Relaxed structures: Sn(100) on Nb2O5(110) (B-type pentoxide structure)

The metal film is strained to fit the substrate, and the learned potential PET-MAD placed it. DFT then relaxed the substrate's upper half and the film's two nearest planes, with the rest of the film rigid.

The strained film alone (48 Sn atoms), relaxed in r2SCAN+rVV10:
48
Lattice="-1.6601 6.6307 0 -14.9858 -6.6307 0 0 0 30.6362" pbc="T T F"
Sn -10.924 -0.879 16.29
Sn -4.734 1.114 16.317
Sn -2.513 3.326 16.334
Sn -6.514 3.503 16.341
Sn -9.187 -3.288 16.369
Sn -13.157 -3.111 16.387
Sn -15.301 -1.099 16.352
Sn -6.937 -1.043 16.369
Sn -2.626 -0.946 16.394
Sn -13.077 1.134 16.385
Sn -8.738 1.292 16.364
Sn -0.388 1.3 16.391
Sn -9.99 -4.118 19.142
Sn -12.346 -2.299 19.14
Sn -16.086 -1.887 19.147
Sn -7.767 -1.899 19.138
Sn -10.145 -0.112 19.109
Sn -5.544 0.315 19.115
Sn -3.321 2.523 19.108
Sn -5.692 4.324 19.128
Sn -14.572 -4.515 19.164
Sn -1.806 -0.088 19.171
Sn -13.869 0.311 19.155
Sn -7.913 2.117 19.151
Sn -15.19 -5.14 22.089
Sn -9.363 -3.482 22.089
Sn -12.969 -2.93 22.089
Sn -15.465 -1.272 22.089
Sn -7.142 -1.272 22.089
Sn -10.748 -0.719 22.089
Sn -2.425 -0.719 22.089
Sn -13.244 0.938 22.089
Sn -4.921 0.938 22.089
Sn -8.527 1.491 22.089
Sn -2.7 3.149 22.089
Sn -6.306 3.701 22.089
Sn -14.635 -4.587 25.022
Sn -9.918 -4.035 25.022
Sn -12.414 -2.377 25.022
Sn -16.02 -1.824 25.022
Sn -7.697 -1.824 25.022
Sn -10.193 -0.167 25.022
Sn -1.87 -0.167 25.022
Sn -13.799 0.386 25.022
Sn -5.476 0.386 25.022
Sn -7.972 2.044 25.022
Sn -3.255 2.596 25.022
Sn -5.751 4.254 25.022

The substrate's slab alone (24 Nb and 60 O atoms), relaxed in r2SCAN+rVV10:
84
Lattice="-1.6601 6.6307 0 -14.9858 -6.6307 0 0 0 30.6362" pbc="T T F"
O -15.335 -2.041 5.5
O -9.786 -2.041 5.5
O -5.897 4.59 5.5
O -14.747 -5.651 5.635
O -10.859 0.98 5.635
O -5.31 0.98 5.635
Nb -14.788 -3.811 6.123
Nb -9.239 -3.81 6.123
Nb -5.351 2.82 6.123
O -13.945 0.565 6.574
O -8.396 0.565 6.574
O -2.847 0.565 6.574
O -13.109 -3.575 6.653
Nb -15.643 -0.558 6.728
Nb -10.094 -0.558 6.728
Nb -4.545 -0.558 6.728
O -9.22 3.055 6.653
O -3.671 3.055 6.653
O -10.422 -3.939 7.504
O -6.533 2.692 7.504
O -0.985 2.692 7.504
O -11.55 -1.177 7.614
O -6.001 -1.177 7.614
O -2.113 5.454 7.614
Nb -12.058 -4.852 7.975
Nb -8.17 1.779 7.975
Nb -2.621 1.779 7.975
O -14.39 -1.496 8.111
O -8.841 -1.496 8.111
O -4.952 5.135 8.111
O -13.924 -5.71 8.455
O -10.035 0.92 8.455
O -4.486 0.92 8.455
O -12.786 0.566 9.093
O -7.237 0.566 9.093
O -1.688 0.566 9.093
O -12.484 -3.396 9.247
Nb -12.953 -1.541 9.238
Nb -7.404 -1.541 9.238
O -8.596 3.235 9.247
O -3.047 3.235 9.247
Nb -3.516 5.09 9.238
Nb -14.825 -5.559 10.203
O -15.193 -3.754 10.216
O -9.644 -3.754 10.216
O -11.084 -1.08 10.235
O -5.536 -1.08 10.235
Nb -10.936 1.072 10.203
Nb -5.387 1.072 10.203
O -5.756 2.877 10.216
O -1.647 5.551 10.235
O -13.834 -1.418 10.954
O -8.285 -1.418 10.954
O -4.397 5.213 10.954
O -13.358 -5.634 11.316
O -9.47 0.997 11.316
O -3.921 0.997 11.316
Nb -15.701 -2.227 11.419
Nb -10.153 -2.227 11.419
Nb -6.264 4.403 11.419
O -12.3 0.672 11.787
O -6.751 0.672 11.787
O -1.202 0.672 11.787
O -11.774 -3.174 11.886
O -7.885 3.457 11.886
O -2.336 3.457 11.886
Nb -13.776 0.073 12.669
Nb -8.228 0.073 12.669
Nb -2.679 0.073 12.669
O -14.652 -3.529 12.764
O -9.103 -3.529 12.764
O -15.496 -1.045 12.83
O -9.948 -1.045 12.83
O -4.399 -1.045 12.83
O -5.215 3.102 12.764
Nb -12.967 -3.306 13.265
Nb -9.078 3.324 13.265
Nb -3.53 3.324 13.265
O -13.018 -1.463 13.756
O -7.47 -1.463 13.756
O -3.581 5.167 13.756
O -12.414 -5.076 13.894
O -8.525 1.555 13.894
O -2.977 1.555 13.894

The strained film alone (48 Sn atoms), relaxed in r2SCAN+rVV10:
48
Lattice="-1.6601 6.6307 0 -14.9858 -6.6307 0 0 0 30.6362" pbc="T T F"
Sn -11.694 -4.857 16.309
Sn -13.619 -2.629 16.342
Sn -9.473 -2.647 16.309
Sn -15.575 -0.437 16.309
Sn -11.398 -0.419 16.342
Sn -7.252 -0.437 16.309
Sn -3.075 -0.419 16.342
Sn -9.177 1.791 16.342
Sn -5.031 1.773 16.309
Sn -0.854 1.791 16.342
Sn -6.956 4.001 16.342
Sn -2.81 3.984 16.309
Sn -14.879 -3.885 19.072
Sn -10.356 -3.535 19.064
Sn -12.658 -1.675 19.072
Sn -4.336 -1.675 19.072
Sn -8.135 -1.324 19.064
Sn -10.438 0.536 19.072
Sn -2.115 0.536 19.072
Sn -14.237 0.886 19.064
Sn -5.914 0.886 19.064
Sn -8.216 2.746 19.072
Sn -3.693 3.096 19.064
Sn -1.472 5.306 19.064
Sn -11.945 -5.107 22.019
Sn -9.724 -2.897 22.019
Sn -13.33 -2.344 22.019
Sn -15.826 -0.687 22.019
Sn -7.503 -0.687 22.019
Sn -11.109 -0.134 22.019
Sn -2.786 -0.134 22.019
Sn -5.282 1.524 22.019
Sn -8.888 2.076 22.019
Sn -0.565 2.076 22.019
Sn -3.061 3.734 22.019
Sn -6.667 4.286 22.019
Sn -14.996 -4.002 24.952
Sn -10.279 -3.449 24.952
Sn -12.775 -1.792 24.952
Sn -4.452 -1.792 24.952
Sn -8.058 -1.239 24.952
Sn -10.554 0.418 24.952
Sn -2.231 0.418 24.952
Sn -14.16 0.971 24.952
Sn -5.837 0.971 24.952
Sn -8.333 2.629 24.952
Sn -3.616 3.181 24.952
Sn -1.395 5.391 24.952
